Relaxed surfaces of Ba2SiTe4 (P21/m)

Miller indices refer to the conventional cell with roughly a = 7.6 Å, b = 7.7 Å, c = 9.7 Å, beta = 108.6°. A slab's termination, or an adsorbate's site, needn't be the most stable one. Unless it was free, the lattice is the bulk crystal's, which may come from another functional.

A (10-1) slab (8 Ba, 4 Si and 16 Te atoms), relaxed in r2SCAN+D3(BJ):
28
Lattice="7.6042 0 0 0 10.1239 0 0 0 27.0364" pbc="T T F"
Ba 1.901 1.118 8.24
Te 1.901 4.514 8.206
Te 0.081 8.324 8.49
Te 3.721 8.324 8.49
Te 5.703 1.792 8.844
Ba 5.703 5.437 8.874
Si 5.703 9.462 9.465
Si 1.901 4.092 10.673
Ba 1.901 8.163 11.533
Te 1.901 1.709 11.563
Te 3.847 5.212 11.769
Te 7.559 5.212 11.769
Te 5.703 8.984 11.952
Ba 5.703 2.279 12.4
Ba 1.901 4.284 14.636
Te 1.901 7.703 15.084
Te 0.045 1.351 15.268
Te 3.757 1.351 15.268
Te 5.703 4.854 15.474
Ba 5.703 8.524 15.503
Si 5.703 2.471 16.363
Si 1.901 7.225 17.571
Ba 1.901 1.127 18.162
Te 1.901 4.771 18.193
Te 3.883 8.364 18.546
Te 7.523 8.364 18.546
Te 5.703 2.049 18.83
Ba 5.703 5.445 18.796

A (011) slab (8 Ba, 4 Si and 16 Te atoms), relaxed in r2SCAN+D3(BJ):
28
Lattice="7.5122 0 0 3.0898 11.8643 0 0 0 25.4226" pbc="T T F"
Te 4.908 6.651 7.992
Te 8.349 9.363 7.988
Te 6.846 3.001 8.257
Ba 4.197 0.854 8.38
Ba 9.02 6.038 8.77
Te 4.246 11.362 9.249
Si 5.396 4.692 9.42
Si 9.748 10.031 9.957
Te 3.323 3.571 10.41
Ba 6.005 8.832 10.781
Te 8.317 11.573 11.336
Te 6.77 5.41 11.403
Te 2.597 8.082 11.513
Ba 7.824 2.07 11.667
Ba 4.111 5.561 13.756
Te 4.916 11.414 13.909
Te 5.164 2.222 14.02
Te 6.708 7.922 14.087
Ba 9.02 10.663 14.642
Te 1.1 4.06 15.013
Si 5.276 9.464 15.465
Si 6.538 2.939 16.003
Te 3.266 8.133 16.174
Ba 2.915 1.593 16.652
Ba 7.738 6.777 17.043
Te 5.089 4.63 17.165
Te 7.026 0.98 17.43
Te 6.675 10.132 17.434

A (010) slab (8 Ba, 4 Si and 16 Te atoms), relaxed in r2SCAN+D3(BJ):
28
Lattice="7.5122 0 0 3.0898 9.1069 0 0 0 31.117" pbc="T T F"
Te 8.015 2.633 7.984
Si 1.979 2.004 9.857
Te 5.633 8.639 9.96
Ba 5.903 0.651 10.099
Te 4.013 3.481 10.068
Ba 6.898 5.208 10.202
Te 9.736 6.68 11.566
Te 8.16 2.499 11.946
Ba 3.34 3.885 13.624
Si 8.339 7.255 13.579
Ba 4.551 8.684 13.635
Te 4.871 0.621 13.726
Te 6.333 5.734 13.748
Te 2.301 6.67 15.508
Te 8.301 2.437 15.609
Te 4.269 3.373 17.369
Te 5.731 8.486 17.391
Ba 6.051 0.423 17.482
Si 2.263 1.852 17.538
Ba 7.262 5.222 17.493
Te 2.442 6.608 19.171
Te 0.866 2.427 19.551
Ba 3.704 3.899 20.915
Te 6.589 5.626 21.049
Ba 4.7 8.456 21.018
Te 4.969 0.468 21.157
Si 8.623 7.103 21.26
Te 2.587 6.474 23.133

A (11-2) slab (12 Ba, 6 Si and 24 Te atoms), relaxed in r2SCAN+D3(BJ) with the first 18 atoms held:
42
Lattice="10.6892 0 0 2.3016 12.4508 0 0 0 27.5635" pbc="T T F"
Te 3.417 10.556 11.735
Te 3.323 6.496 11.846
Te 7.626 8.081 11.809
Te 7.533 4.021 11.92
Te 9.855 12.29 12.197
Ba 4.372 3.369 13.309
Si 7.91 6.073 13.289
Ba 11.125 9.257 13.267
Te 6.044 12.326 13.634
Te 10.315 5.895 13.93
Ba 9.685 2.401 14.255
Ba 5.234 8.965 14.296
Si 8.449 12.149 14.275
Te 6.504 5.931 15.366
Te 6.525 1.749 15.644
Te 2.347 11.725 15.718
Te 2.253 7.666 15.829
Te 8.733 10.14 15.755
Te 2.014 0.342 7.854
Te 2.246 4.541 8.004
Te 4.67 8.652 8.363
Si 2.532 2.378 9.189
Ba 5.369 5.499 9.4
Te 11.339 8.8 9.602
Ba 12.227 12.327 9.663
Te 4.908 2.129 9.997
Si 3.071 8.534 10.252
Ba 6.407 11.221 10.258
Ba 10.815 5.516 10.524
Te 1.119 2.316 11.378
Te 2.249 3.454 16.186
Ba 3.242 0.255 17.04
Ba 9.952 7.001 17.306
Si 2.599 9.687 17.312
Te 9.15 3.642 17.567
Ba 4.132 5.894 17.9
Te 5.02 9.421 17.961
Ba 8.688 0.272 18.164
Si 0.836 3.393 18.374
Te 11.689 9.569 19.201
Te 1.122 1.23 19.56
Te 1.354 5.429 19.709

A (001) slab (8 Ba, 4 Si and 16 Te atoms), relaxed in r2SCAN+D3(BJ):
28
Lattice="7.5122 0 0 0 7.6042 0 0 0 32.661" pbc="T T F"
Ba 0.494 1.901 8.312
Te 1.216 5.703 8.284
Te 5.271 0.098 9.228
Te 5.271 3.704 9.228
Si 6.676 5.703 9.72
Te 1.921 1.901 11.28
Ba 3.039 5.703 11.254
Ba 5.901 1.901 12.202
Te 7.063 5.703 12.236
Si 2.261 1.901 13.772
Te 3.687 3.869 14.282
Te 3.687 7.538 14.282
Te 0.186 1.901 15.163
Ba 0.976 5.703 15.565
Ba 4.779 1.901 17.096
Te 5.569 5.703 17.498
Te 2.068 0.067 18.379
Te 2.068 3.735 18.379
Si 3.494 5.703 18.889
Te 6.204 1.901 20.425
Ba 7.366 5.703 20.458
Ba 2.716 1.901 21.407
Te 3.834 5.703 21.381
Si 6.591 1.901 22.941
Te 0.484 3.9 23.433
Te 0.484 7.506 23.433
Ba 5.261 5.703 24.349
Te 4.539 1.901 24.377

A (10-1) slab (12 Ba, 6 Si and 24 Te atoms), relaxed in r2SCAN+D3(BJ) with the first 14 atoms held:
42
Lattice="7.6042 0 0 0 10.1239 0 0 0 33.794" pbc="T T F"
Ba 1.901 4.344 14.658
Te 1.901 7.785 14.996
Te 0.054 1.413 15.285
Te 3.748 1.413 15.285
Ba 5.703 8.565 15.523
Te 5.703 4.958 15.615
Si 5.703 2.553 16.334
Si 1.901 7.292 17.46
Te 1.901 4.886 18.179
Ba 1.901 1.28 18.271
Te 3.856 8.432 18.509
Te 7.55 8.432 18.509
Te 5.703 2.059 18.798
Ba 5.703 5.501 19.136
Ba 1.901 1.124 8.228
Te 1.901 4.52 8.232
Te 0.076 8.328 8.46
Te 3.726 8.328 8.46
Te 5.703 1.796 8.837
Ba 5.703 5.441 8.895
Si 5.703 9.464 9.45
Si 1.901 4.067 10.694
Ba 1.901 8.135 11.478
Te 1.901 1.676 11.557
Te 3.85 5.187 11.789
Te 7.556 5.187 11.789
Te 5.703 8.955 11.934
Ba 5.703 2.252 12.394
Ba 1.901 7.593 21.4
Te 1.901 0.889 21.859
Te 0.048 4.657 22.005
Te 3.754 4.657 22.005
Te 5.703 8.168 22.237
Ba 5.703 1.71 22.316
Si 5.703 5.778 23.1
Si 1.901 0.381 24.344
Ba 1.901 4.404 24.899
Te 1.901 8.049 24.957
Te 3.878 1.517 25.334
Te 7.528 1.517 25.334
Te 5.703 5.324 25.562
Ba 5.703 8.721 25.565
